Relaxed structures from a DFT study of interstitial Al at the Si core of the basal 90° Shockley partial in SiC (P63mc)

They can include metastable forms and reference structures, such as a clean host or a free molecule. Learned potentials proposed many of the starting structures, and made any amorphous part.

The defect in the perfect supercell (AlC448Si448, net moment 1 μB), relaxed in r2SCAN:
897
Lattice="18.6574 -20.1532 -1.5388 18.6574 20.1532 1.5388 0 0 12.3107" pbc="T T T"
Si 17.674 -17.577 0.006
C 17.763 -15.722 -0.002
Si 15.972 -15.104 -0.001
Si 21.363 -15.104 -0.001
C 15.988 -13.224 0
C 21.331 -13.222 0
Si 14.209 -12.594 0
Si 19.552 -12.59 0
Si 24.884 -12.593 -0.001
C 14.214 -10.702 0
C 19.548 -10.7 0
C 24.879 -10.699 0
Si 10.66 -10.079 0
Si 15.99 -10.076 0
Si 21.325 -10.074 0
Si 26.656 -10.078 0
C 10.662 -8.192 -0.001
C 15.992 -8.19 0
C 21.322 -8.188 0
C 26.652 -8.19 0
Si 7.107 -7.559 0
Si 12.438 -7.56 0
Si 17.768 -7.558 0
Si 23.099 -7.557 0
Si 28.428 -7.561 0
C 7.107 -5.665 0
C 12.44 -5.666 -0.001
C 17.769 -5.665 -0.001
C 23.097 -5.664 0
C 28.425 -5.666 0
Si 5.331 -5.038 -0.001
Si 10.663 -5.042 0
Si 15.992 -5.041 0
Si 21.321 -5.04 -0.001
Si 26.649 -5.041 0
Si 31.975 -5.048 -0.001
C 5.33 -3.151 0
C 10.667 -3.154 -0.001
C 15.994 -3.154 0
C 21.321 -3.152 0
C 26.647 -3.153 0
C 31.97 -3.158 -0.002
Si 3.551 -2.524 -0.004
Si 8.891 -2.52 0
Si 14.218 -2.522 0
Si 19.545 -2.521 0
Si 24.871 -2.521 0
Si 30.193 -2.524 -0.001
C 35.43 -0.66 -0.034
C 8.902 -0.625 -0.004
C 14.221 -0.628 0
C 19.546 -0.627 0
C 24.87 -0.626 0
C 30.19 -0.629 0
Si 5.371 0.029 0.011
Si 15.996 -0.004 0
Si 21.321 -0.003 0
Si 26.645 -0.003 0
C 18.677 -18.305 1.515
C 15.097 -15.746 1.537
Si 18.65 -15.095 1.545
C 13.325 -13.23 1.539
C 18.657 -13.219 1.539
C 23.995 -13.224 1.539
Si 16.877 -12.592 1.54
Si 22.222 -12.588 1.54
C 11.549 -10.704 1.539
C 16.88 -10.701 1.539
C 22.214 -10.697 1.539
Si 13.325 -10.079 1.539
Si 18.658 -10.075 1.539
Si 23.992 -10.075 1.539
C 7.996 -8.191 1.539
C 13.327 -8.191 1.539
C 18.657 -8.189 1.538
C 23.988 -8.188 1.539
C 29.316 -8.192 1.539
Si 9.774 -7.561 1.539
Si 15.103 -7.559 1.539
Si 20.434 -7.558 1.538
Si 25.764 -7.558 1.539
C 9.776 -5.668 1.538
C 15.104 -5.666 1.538
C 20.433 -5.664 1.538
C 25.762 -5.664 1.538
C 31.089 -5.669 1.538
Si 8 -5.043 1.538
Si 13.328 -5.041 1.538
Si 18.657 -5.04 1.538
Si 23.985 -5.04 1.538
Si 29.312 -5.044 1.539
C 8.005 -3.16 1.538
C 13.33 -3.154 1.538
C 18.658 -3.153 1.538
C 23.984 -3.152 1.539
C 29.309 -3.155 1.539
Si 6.232 -2.522 1.538
Si 11.554 -2.521 1.538
Si 16.881 -2.522 1.538
Si 22.208 -2.521 1.539
Si 27.533 -2.522 1.539
Si 32.85 -2.531 1.539
C 6.265 -0.639 1.538
C 11.559 -0.627 1.539
C 16.883 -0.628 1.539
C 22.208 -0.627 1.539
C 27.531 -0.628 1.539
C 32.839 -0.634 1.54
Si 8.021 -0.002 1.538
Si 13.334 -0.003 1.539
Si 18.658 -0.003 1.539
Si 23.983 -0.002 1.539
Si 29.304 -0.004 1.54
Si 34.601 -0.02 1.538
Si 3.39 0.21 1.539
Al 1.053 1.071 1.541
C 8.013 1.892 1.538
C 13.336 1.885 1.538
C 18.66 1.885 1.539
C 23.985 1.886 1.539
C 29.31 1.884 1.539
C 34.621 1.872 1.539
C 2.664 2.028 1.536
Si 4.526 2.437 1.536
Si 9.788 2.519 1.538
Si 15.11 2.516 1.538
Si 20.435 2.517 1.539
Si 25.76 2.517 1.539
Si 31.082 2.516 1.539
C 4.466 4.394 1.537
C 9.786 4.415 1.538
C 15.109 4.41 1.538
C 20.436 4.411 1.538
C 25.763 4.412 1.539
C 31.09 4.41 1.538
Si 8.012 5.045 1.538
Si 13.333 5.034 1.538
Si 18.659 5.034 1.538
Si 23.986 5.036 1.539
Si 29.312 5.035 1.539
C 8.004 6.932 1.538
C 13.33 6.923 1.538
C 18.659 6.922 1.539
C 23.988 6.924 1.539
C 29.317 6.924 1.539
Si 11.554 7.555 1.538
Si 16.882 7.552 1.539
Si 22.211 7.555 1.539
Si 27.539 7.556 1.539
C 11.55 9.449 1.539
C 16.881 9.447 1.539
C 22.211 9.449 1.539
C 27.541 9.45 1.539
Si 13.326 10.07 1.539
Si 18.657 10.069 1.539
Si 23.988 10.074 1.539
C 13.323 11.958 1.538
C 18.655 11.958 1.538
C 23.987 11.963 1.539
Si 15.099 12.584 1.538
Si 20.433 12.59 1.539
C 15.094 14.479 1.537
C 20.428 14.486 1.538
Si 18.647 15.094 1.534
C 18.637 16.982 1.529
Si 16.846 17.594 1.531
Si 20.5 -17.521 1.644
C 20.438 -15.688 1.551
Si 17.755 -17.647 3.085
C 17.771 -15.755 3.07
Si 15.986 -15.121 3.076
Si 21.34 -15.084 3.098
C 15.993 -13.233 3.077
C 21.328 -13.21 3.082
Si 14.213 -12.598 3.078
Si 19.548 -12.588 3.081
Si 24.884 -12.593 3.077
C 14.216 -10.705 3.078
C 19.546 -10.699 3.078
C 24.879 -10.699 3.078
Si 10.66 -10.079 3.078
Si 15.991 -10.077 3.078
Si 21.325 -10.074 3.078
Si 26.656 -10.077 3.078
C 10.662 -8.192 3.078
C 15.992 -8.191 3.078
C 21.322 -8.188 3.077
C 26.652 -8.189 3.078
Si 7.107 -7.559 3.077
Si 12.438 -7.56 3.078
Si 17.768 -7.558 3.078
Si 23.099 -7.557 3.077
Si 28.428 -7.561 3.077
C 7.108 -5.666 3.077
C 12.44 -5.666 3.078
C 17.769 -5.665 3.077
C 23.097 -5.664 3.077
C 28.425 -5.666 3.077
Si 5.331 -5.039 3.077
Si 10.663 -5.041 3.077
Si 15.992 -5.041 3.077
Si 21.321 -5.04 3.077
Si 26.649 -5.041 3.077
Si 31.974 -5.049 3.078
C 5.331 -3.152 3.076
C 10.667 -3.154 3.077
C 15.994 -3.154 3.077
C 21.321 -3.152 3.077
C 26.647 -3.153 3.078
C 31.97 -3.159 3.08
Si 3.552 -2.524 3.081
Si 8.891 -2.52 3.077
Si 14.218 -2.522 3.077
Si 19.545 -2.521 3.077
Si 24.871 -2.521 3.078
Si 30.193 -2.524 3.079
C 35.432 -0.659 3.113
C 3.595 -0.648 3.149
C 8.902 -0.625 3.081
C 14.221 -0.628 3.078
C 19.546 -0.627 3.077
C 24.87 -0.626 3.078
C 30.189 -0.629 3.079
Si 5.372 0.029 3.066
Si 10.674 -0.002 3.079
Si 15.996 -0.004 3.077
Si 21.321 -0.003 3.077
Si 26.645 -0.003 3.078
Si 31.96 -0.007 3.083
C 5.384 1.919 3.125
C 10.676 1.887 3.078
C 15.998 1.885 3.077
C 21.323 1.886 3.077
C 26.647 1.886 3.078
C 31.97 1.883 3.08
Si 7.144 2.533 3.091
Si 12.449 2.516 3.077
Si 17.773 2.516 3.077
Si 23.098 2.517 3.078
Si 28.423 2.516 3.079
Si 33.742 2.513 3.085
C 7.127 4.425 3.077
C 12.447 4.411 3.078
C 17.772 4.41 3.077
C 23.099 4.412 3.077
C 28.426 4.411 3.078
Si 5.345 5.036 3.07
Si 10.671 5.036 3.078
Si 15.996 5.034 3.077
Si 21.323 5.035 3.077
Si 26.65 5.036 3.078
Si 31.974 5.036 3.078
C 10.666 6.925 3.078
C 15.994 6.922 3.077
C 21.323 6.923 3.078
C 26.652 6.924 3.078
Si 8.89 7.558 3.078
Si 14.217 7.552 3.077
Si 19.547 7.553 3.077
Si 24.875 7.556 3.078
Si 30.203 7.556 3.078
C 14.215 9.447 3.078
C 19.546 9.448 3.078
C 8.886 9.453 3.078
C 24.876 9.45 3.078
Si 10.662 10.073 3.078
Si 15.992 10.068 3.078
Si 21.323 10.072 3.078
Si 26.653 10.075 3.078
C 15.988 11.957 3.078
C 21.321 11.961 3.078
Si 12.435 12.589 3.077
Si 17.765 12.584 3.078
Si 23.098 12.595 3.077
C 17.76 14.479 3.077
C 23.094 14.492 3.077
Si 15.98 15.094 3.078
Si 21.317 15.117 3.077
C 15.971 16.984 3.078
C 21.308 17.018 3.077
Si 19.517 17.608 3.078
C 19.275 19.436 3.077
C 18.662 -18.275 4.612
Si 20.443 -17.632 4.632
C 15.1 -15.746 4.615
C 20.436 -15.737 4.617
Si 18.658 -15.117 4.617
C 13.326 -13.23 4.616
C 18.658 -13.23 4.615
C 23.994 -13.222 4.617
Si 16.879 -12.598 4.617
Si 22.22 -12.586 4.62
C 11.55 -10.704 4.617
C 16.881 -10.705 4.616
C 22.214 -10.696 4.618
Si 13.326 -10.08 4.617
Si 18.657 -10.076 4.617
Si 23.992 -10.074 4.617
C 7.996 -8.19 4.616
C 13.327 -8.192 4.616
C 18.657 -8.19 4.617
C 23.987 -8.187 4.616
C 29.316 -8.192 4.616
Si 9.773 -7.559 4.616
Si 15.103 -7.56 4.617
Si 20.433 -7.557 4.616
Si 25.764 -7.558 4.616
C 9.774 -5.666 4.616
C 15.104 -5.666 4.616
C 20.433 -5.664 4.616
C 25.761 -5.664 4.616
C 31.088 -5.669 4.617
Si 7.997 -5.039 4.615
Si 13.328 -5.041 4.616
Si 18.657 -5.04 4.616
Si 23.985 -5.04 4.616
Si 29.312 -5.044 4.617
C 8 -3.152 4.615
C 13.33 -3.154 4.616
C 18.658 -3.153 4.616
C 23.984 -3.152 4.616
C 29.309 -3.155 4.617
Si 6.225 -2.511 4.615
Si 11.554 -2.522 4.616
Si 16.881 -2.522 4.616
Si 22.208 -2.521 4.616
Si 27.532 -2.522 4.617
Si 32.851 -2.531 4.622
C 0.876 -0.655 4.636
C 6.248 -0.621 4.623
C 11.56 -0.627 4.618
C 16.884 -0.628 4.616
C 22.208 -0.627 4.616
C 27.53 -0.628 4.617
C 32.831 -0.635 4.63
Si 2.66 -0.006 4.615
Si 8.015 -0.001 4.622
Si 13.334 -0.003 4.617
Si 18.659 -0.003 4.616
Si 23.983 -0.002 4.616
Si 29.303 -0.003 4.619
Si 34.59 -0.013 4.647
C 2.69 1.893 4.637
C 8.024 1.889 4.623
C 13.336 1.885 4.616
C 18.66 1.885 4.616
C 23.985 1.886 4.617
C 29.309 1.885 4.618
C 34.643 1.875 4.615
Si 4.483 2.536 4.633
Si 9.793 2.517 4.62
Si 15.11 2.516 4.616
Si 20.435 2.517 4.616
Si 25.76 2.517 4.617
Si 31.082 2.517 4.62
C 4.447 4.427 4.619
C 9.785 4.414 4.617
C 15.109 4.41 4.616
C 20.436 4.411 4.616
C 25.763 4.412 4.616
C 31.09 4.411 4.617
Si 8.009 5.041 4.617
Si 13.333 5.034 4.616
Si 18.66 5.034 4.616
Si 23.986 5.036 4.616
Si 29.313 5.036 4.617
C 8.003 6.929 4.617
C 13.33 6.923 4.616
C 18.659 6.922 4.616
C 23.988 6.924 4.616
C 29.317 6.924 4.617
Si 11.554 7.555 4.616
Si 16.882 7.552 4.616
Si 22.211 7.555 4.616
Si 27.539 7.556 4.617
C 11.55 9.449 4.617
C 16.881 9.447 4.616
C 22.211 9.449 4.616
C 27.541 9.45 4.617
Si 13.326 10.07 4.617
Si 18.658 10.069 4.617
Si 23.988 10.074 4.616
C 13.323 11.958 4.617
C 18.655 11.958 4.617
C 23.987 11.963 4.616
Si 15.099 12.585 4.617
Si 20.433 12.59 4.616
C 15.094 14.479 4.618
C 20.428 14.487 4.616
Si 18.647 15.095 4.62
C 18.637 16.983 4.626
Si 16.845 17.595 4.625
Si 18.527 19.995 4.713
Si 5.344 -0.003 6.149
Si 17.761 -17.638 6.156
C 17.767 -15.745 6.154
Si 15.988 -15.119 6.154
Si 21.332 -15.111 6.154
C 15.991 -13.232 6.155
C 21.327 -13.224 6.155
Si 14.213 -12.598 6.155
Si 19.548 -12.596 6.155
Si 24.885 -12.592 6.154
C 14.215 -10.705 6.155
C 19.547 -10.703 6.155
C 24.88 -10.699 6.155
Si 10.66 -10.079 6.155
Si 15.991 -10.079 6.155
Si 21.324 -10.073 6.155
Si 26.656 -10.077 6.155
C 10.661 -8.191 6.155
C 15.992 -8.192 6.155
C 21.322 -8.187 6.155
C 26.652 -8.189 6.155
Si 7.107 -7.558 6.155
Si 12.438 -7.56 6.155
Si 17.768 -7.558 6.155
Si 23.099 -7.557 6.155
Si 28.428 -7.561 6.155
C 7.107 -5.664 6.155
C 12.439 -5.666 6.155
C 17.769 -5.665 6.155
C 23.097 -5.663 6.155
C 28.424 -5.666 6.155
Si 5.33 -5.039 6.154
Si 10.662 -5.041 6.155
Si 15.992 -5.041 6.155
Si 21.321 -5.04 6.155
Si 26.648 -5.041 6.155
Si 31.974 -5.049 6.157
C 10.666 -3.154 6.155
C 15.994 -3.154 6.155
C 21.321 -3.152 6.155
C 26.646 -3.153 6.155
C 31.969 -3.16 6.159
C 5.331 -3.15 6.154
Si 3.555 -2.522 6.155
Si 8.889 -2.52 6.155
Si 14.218 -2.522 6.155
Si 19.545 -2.521 6.155
Si 24.87 -2.521 6.155
Si 30.193 -2.524 6.158
C 3.552 -0.623 6.154
C 8.901 -0.626 6.159
C 14.223 -0.628 6.155
C 19.546 -0.627 6.155
C 24.869 -0.626 6.155
C 30.187 -0.628 6.16
C 35.524 -0.635 6.16
Si 10.675 -0.003 6.157
Si 15.997 -0.004 6.155
Si 21.321 -0.003 6.155
Si 26.643 -0.002 6.156
Si 31.958 -0.005 6.164
C 5.347 1.887 6.164
C 10.678 1.886 6.157
C 15.999 1.885 6.155
C 21.322 1.886 6.155
C 26.647 1.886 6.156
C 31.975 1.885 6.157
Si 7.127 2.516 6.155
Si 12.451 2.516 6.156
Si 17.773 2.516 6.155
Si 23.098 2.517 6.155
Si 28.423 2.517 6.156
Si 33.752 2.512 6.159
C 7.116 4.414 6.154
C 12.447 4.411 6.155
C 17.773 4.41 6.155
C 23.099 4.412 6.155
C 28.426 4.412 6.155
Si 5.342 5.043 6.157
Si 10.67 5.036 6.155
Si 15.996 5.033 6.155
Si 21.323 5.035 6.155
Si 26.649 5.036 6.155
Si 31.978 5.035 6.155
C 10.667 6.925 6.155
C 15.995 6.922 6.155
C 21.323 6.923 6.155
C 26.652 6.925 6.155
Si 8.891 7.558 6.155
Si 14.218 7.552 6.155
Si 19.547 7.553 6.155
Si 24.875 7.556 6.155
Si 30.205 7.555 6.155
C 14.215 9.447 6.155
C 19.546 9.447 6.155
C 8.886 9.452 6.156
C 24.876 9.45 6.155
Si 10.663 10.073 6.155
Si 15.992 10.068 6.155
Si 21.323 10.072 6.155
Si 26.653 10.075 6.155
C 15.988 11.956 6.156
C 21.322 11.961 6.155
Si 12.435 12.589 6.155
Si 17.765 12.583 6.157
Si 23.1 12.592 6.155
C 17.759 14.476 6.159
C 23.099 14.487 6.155
Si 15.98 15.095 6.16
Si 21.321 15.103 6.157
C 15.971 16.983 6.165
C 21.32 16.99 6.158
Si 19.542 17.598 6.166
C 18.663 -18.276 7.698
Si 20.443 -17.635 7.677
C 15.1 -15.745 7.693
C 20.436 -15.738 7.69
Si 18.658 -15.118 7.691
C 13.326 -13.23 7.694
C 18.658 -13.231 7.695
C 23.994 -13.222 7.691
Si 16.88 -12.598 7.694
Si 22.22 -12.585 7.689
C 11.55 -10.704 7.694
C 16.881 -10.705 7.694
C 22.214 -10.695 7.692
Si 13.326 -10.079 7.694
Si 18.657 -10.076 7.693
Si 23.992 -10.074 7.693
C 7.995 -8.19 7.694
C 13.327 -8.192 7.694
C 18.657 -8.19 7.694
C 23.987 -8.187 7.694
C 29.316 -8.192 7.694
Si 9.772 -7.559 7.694
Si 15.103 -7.56 7.694
Si 20.433 -7.557 7.694
Si 25.764 -7.558 7.694
C 9.773 -5.665 7.694
C 15.104 -5.666 7.694
C 20.433 -5.664 7.694
C 25.761 -5.664 7.694
C 31.086 -5.671 7.694
Si 7.996 -5.039 7.694
Si 13.328 -5.041 7.694
Si 18.657 -5.04 7.694
Si 23.985 -5.04 7.694
Si 29.31 -5.044 7.694
C 7.998 -3.151 7.694
C 13.331 -3.154 7.694
C 18.658 -3.153 7.694
C 23.984 -3.152 7.694
C 29.307 -3.156 7.694
Si 6.222 -2.518 7.694
Si 11.555 -2.522 7.694
Si 16.882 -2.522 7.694
Si 22.208 -2.521 7.694
Si 27.531 -2.522 7.694
Si 32.858 -2.528 7.694
C 0.886 -0.635 7.695
C 6.224 -0.625 7.694
C 11.563 -0.628 7.694
C 16.884 -0.628 7.694
C 22.208 -0.627 7.694
C 27.527 -0.627 7.694
C 32.856 -0.632 7.695
Si 2.67 -0.005 7.695
Si 8.006 -0.003 7.694
Si 13.336 -0.004 7.694
Si 18.659 -0.003 7.694
Si 23.983 -0.002 7.694
Si 29.299 -0.003 7.695
Si 34.631 -0.01 7.694
C 2.673 1.885 7.693
C 8.012 1.887 7.693
C 13.339 1.885 7.694
C 18.66 1.885 7.694
C 23.985 1.886 7.694
C 29.31 1.886 7.695
C 34.645 1.88 7.695
Si 4.457 2.518 7.692
Si 9.787 2.516 7.694
Si 15.112 2.516 7.694
Si 20.435 2.517 7.694
Si 25.759 2.517 7.694
Si 31.085 2.519 7.694
C 4.448 4.415 7.693
C 9.781 4.412 7.693
C 15.11 4.41 7.694
C 20.436 4.411 7.694
C 25.762 4.412 7.694
C 31.091 4.412 7.694
Si 8.006 5.037 7.693
Si 13.334 5.034 7.694
Si 18.66 5.034 7.694
Si 23.986 5.036 7.694
Si 29.313 5.036 7.694
C 8.002 6.926 7.693
C 13.331 6.923 7.694
C 18.659 6.922 7.694
C 23.988 6.924 7.694
C 29.317 6.924 7.694
Si 11.554 7.555 7.694
Si 16.882 7.552 7.694
Si 22.211 7.555 7.694
Si 27.54 7.556 7.694
C 11.551 9.449 7.694
C 16.881 9.446 7.694
C 22.211 9.449 7.694
C 27.541 9.45 7.694
Si 13.327 10.069 7.694
Si 18.657 10.068 7.694
Si 23.988 10.074 7.694
C 13.323 11.957 7.694
C 18.656 11.956 7.695
C 23.988 11.962 7.694
Si 15.099 12.584 7.695
Si 20.433 12.588 7.695
C 15.093 14.478 7.697
C 20.429 14.482 7.695
Si 18.65 15.096 7.697
C 18.646 16.986 7.699
Si 16.868 17.618 7.697
Si 18.646 20.138 7.709
Si 17.757 -17.648 9.221
C 17.77 -15.756 9.238
Si 15.986 -15.121 9.233
Si 21.341 -15.083 9.209
C 15.993 -13.234 9.234
C 21.328 -13.209 9.227
Si 14.213 -12.598 9.233
Si 19.548 -12.587 9.229
Si 24.884 -12.593 9.232
C 14.216 -10.705 9.233
C 19.546 -10.698 9.232
C 24.879 -10.699 9.232
Si 10.66 -10.079 9.233
Si 15.991 -10.077 9.232
Si 21.325 -10.074 9.232
Si 26.656 -10.078 9.232
C 10.661 -8.191 9.233
C 15.992 -8.191 9.232
C 21.322 -8.188 9.233
C 26.652 -8.19 9.232
Si 7.107 -7.558 9.233
Si 12.438 -7.559 9.233
Si 17.768 -7.558 9.232
Si 23.099 -7.557 9.233
Si 28.428 -7.561 9.233
C 7.107 -5.664 9.233
C 12.439 -5.666 9.232
C 17.769 -5.665 9.232
C 23.097 -5.664 9.232
C 28.424 -5.666 9.233
Si 5.331 -5.039 9.233
Si 10.662 -5.041 9.233
Si 15.992 -5.041 9.232
Si 21.321 -5.04 9.232
Si 26.648 -5.041 9.233
Si 31.974 -5.049 9.231
C 10.665 -3.153 9.232
C 15.994 -3.154 9.233
C 21.321 -3.152 9.233
C 26.646 -3.153 9.233
C 31.969 -3.16 9.23
C 5.331 -3.15 9.234
Si 3.555 -2.522 9.233
Si 8.889 -2.52 9.232
Si 14.218 -2.522 9.233
Si 19.545 -2.521 9.233
Si 24.87 -2.521 9.233
Si 30.193 -2.524 9.231
C 3.553 -0.624 9.234
C 8.901 -0.626 9.228
C 14.223 -0.628 9.233
C 19.546 -0.627 9.233
C 24.869 -0.626 9.233
C 30.187 -0.629 9.229
C 35.523 -0.634 9.23
Si 5.344 -0.003 9.238
Si 10.675 -0.003 9.23
Si 15.997 -0.004 9.233
Si 21.321 -0.003 9.233
Si 26.643 -0.002 9.233
Si 31.957 -0.005 9.226
C 5.346 1.888 9.223
C 10.679 1.886 9.23
C 15.999 1.885 9.233
C 21.322 1.886 9.233
C 26.647 1.886 9.233
C 31.976 1.885 9.233
Si 7.127 2.517 9.231
Si 12.451 2.516 9.231
Si 17.773 2.516 9.233
Si 23.098 2.517 9.233
Si 28.422 2.516 9.233
Si 33.755 2.515 9.23
C 7.116 4.415 9.232
C 12.447 4.411 9.232
C 17.773 4.41 9.233
C 23.099 4.412 9.233
C 28.426 4.411 9.233
Si 5.343 5.043 9.229
Si 10.67 5.036 9.231
Si 15.996 5.033 9.233
Si 21.323 5.035 9.233
Si 26.649 5.036 9.233
Si 31.978 5.036 9.232
C 10.667 6.925 9.232
C 15.995 6.922 9.233
C 21.324 6.923 9.233
C 26.652 6.924 9.233
Si 8.891 7.557 9.232
Si 14.218 7.552 9.233
Si 19.547 7.552 9.233
Si 24.875 7.556 9.233
Si 30.205 7.556 9.233
C 14.215 9.446 9.233
C 19.547 9.446 9.233
C 24.876 9.45 9.233
C 8.886 9.452 9.232
Si 10.662 10.073 9.233
Si 15.992 10.067 9.233
Si 21.323 10.071 9.233
Si 26.653 10.075 9.233
C 15.989 11.955 9.233
C 21.322 11.96 9.233
Si 12.434 12.588 9.233
Si 17.765 12.583 9.233
Si 23.099 12.593 9.233
C 17.759 14.477 9.232
C 23.098 14.489 9.232
Si 15.982 15.101 9.233
Si 21.321 15.108 9.232
C 15.979 16.991 9.233
C 21.32 16.999 9.232
Si 19.542 17.62 9.233
Si 20.504 -17.516 10.666
Si 34.59 -0.013 10.744
C 18.679 -18.305 10.798
C 15.097 -15.747 10.772
C 20.438 -15.685 10.756
Si 18.65 -15.094 10.763
C 13.325 -13.23 10.772
C 18.656 -13.218 10.771
C 23.995 -13.224 10.77
Si 16.877 -12.591 10.771
Si 22.222 -12.589 10.77
C 11.55 -10.704 10.772
C 16.88 -10.701 10.772
C 22.214 -10.698 10.771
Si 13.325 -10.079 10.771
Si 18.658 -10.075 10.772
Si 23.992 -10.075 10.771
C 7.996 -8.19 10.772
C 13.327 -8.191 10.771
C 18.657 -8.189 10.772
C 23.987 -8.188 10.771
C 29.316 -8.192 10.772
Si 9.773 -7.559 10.772
Si 15.103 -7.559 10.771
Si 20.434 -7.557 10.771
Si 25.764 -7.559 10.771
C 9.774 -5.666 10.771
C 15.104 -5.666 10.771
C 20.433 -5.664 10.771
C 25.761 -5.665 10.772
C 31.088 -5.669 10.771
Si 7.997 -5.039 10.772
Si 13.328 -5.041 10.771
Si 18.657 -5.04 10.771
Si 23.985 -5.04 10.771
Si 29.311 -5.044 10.771
C 8 -3.152 10.772
C 13.33 -3.154 10.771
C 18.658 -3.153 10.771
C 23.984 -3.152 10.772
C 29.309 -3.155 10.771
Si 6.225 -2.511 10.773
Si 11.554 -2.522 10.771
Si 16.881 -2.522 10.771
Si 22.208 -2.521 10.772
Si 27.532 -2.522 10.772
Si 32.851 -2.531 10.766
C 0.876 -0.655 10.756
C 6.248 -0.621 10.765
C 11.56 -0.627 10.77
C 16.884 -0.628 10.772
C 22.208 -0.627 10.772
C 27.53 -0.628 10.772
C 32.831 -0.634 10.759
Si 2.661 -0.007 10.77
Si 8.015 -0.001 10.766
Si 13.334 -0.003 10.771
Si 18.659 -0.003 10.772
Si 23.983 -0.002 10.772
Si 29.303 -0.003 10.771
C 2.69 1.893 10.751
C 8.024 1.889 10.763
C 13.337 1.885 10.771
C 18.66 1.885 10.772
C 23.985 1.886 10.772
C 29.309 1.885 10.771
C 34.644 1.876 10.774
Si 4.483 2.535 10.754
Si 9.793 2.517 10.767
Si 15.111 2.516 10.771
Si 20.435 2.517 10.772
Si 25.76 2.517 10.772
Si 31.082 2.517 10.77
C 4.447 4.427 10.766
C 9.785 4.414 10.769
C 15.109 4.41 10.771
C 20.436 4.411 10.772
C 25.763 4.412 10.772
C 31.09 4.411 10.771
Si 8.009 5.041 10.769
Si 13.333 5.034 10.771
Si 18.66 5.034 10.772
Si 23.986 5.036 10.772
Si 29.313 5.036 10.771
C 8.003 6.929 10.769
C 13.33 6.923 10.771
C 18.659 6.922 10.772
C 23.988 6.924 10.772
C 29.317 6.924 10.772
Si 11.554 7.554 10.771
Si 16.882 7.552 10.772
Si 22.211 7.555 10.772
Si 27.539 7.556 10.772
C 11.55 9.449 10.771
C 16.881 9.446 10.772
C 22.211 9.449 10.772
C 27.541 9.45 10.772
Si 13.326 10.069 10.772
Si 18.658 10.068 10.772
Si 23.988 10.074 10.772
C 13.323 11.957 10.771
C 18.656 11.956 10.771
C 23.988 11.962 10.771
Si 15.099 12.584 10.77
Si 20.433 12.588 10.771
C 15.093 14.478 10.769
C 20.429 14.482 10.77
Si 18.649 15.097 10.768
C 18.646 16.987 10.767
Si 16.868 17.619 10.769
Si 18.647 20.139 10.759
C 3.594 -0.647 12.24
Si 10.674 -0.002 12.308
Si 31.961 -0.007 12.307
C 5.385 1.919 12.261
C 10.676 1.887 12.309
C 15.998 1.885 12.31
C 21.323 1.886 12.311
C 26.648 1.886 12.311
C 31.969 1.883 12.309
Si 7.145 2.533 12.295
Si 12.449 2.516 12.31
Si 17.773 2.516 12.31
Si 23.098 2.517 12.311
Si 28.423 2.516 12.311
Si 33.74 2.51 12.304
C 7.127 4.425 12.309
C 12.447 4.411 12.31
C 17.772 4.41 12.31
C 23.099 4.412 12.31
C 28.426 4.411 12.31
Si 5.345 5.036 12.315
Si 10.671 5.036 12.309
Si 15.996 5.033 12.31
Si 21.323 5.035 12.31
Si 26.65 5.036 12.31
Si 31.974 5.035 12.31
C 10.666 6.925 12.31
C 15.994 6.922 12.31
C 21.323 6.923 12.311
C 26.652 6.924 12.311
Si 8.89 7.558 12.309
Si 14.217 7.552 12.31
Si 19.547 7.553 12.311
Si 24.875 7.556 12.311
Si 30.203 7.556 12.31
C 14.215 9.447 12.31
C 19.546 9.447 12.311
C 8.886 9.452 12.31
C 24.876 9.45 12.311
Si 10.662 10.073 12.31
Si 15.991 10.068 12.31
Si 21.323 10.072 12.311
Si 26.653 10.075 12.311
C 15.988 11.956 12.31
C 21.322 11.961 12.311
Si 12.435 12.589 12.31
Si 17.765 12.583 12.309
Si 23.1 12.592 12.31
C 17.759 14.476 12.306
C 23.099 14.487 12.31
Si 15.98 15.095 12.305
Si 21.321 15.103 12.308
C 15.971 16.983 12.301
C 21.32 16.99 12.307
Si 19.542 17.598 12.3
Si 18.524 19.992 13.755
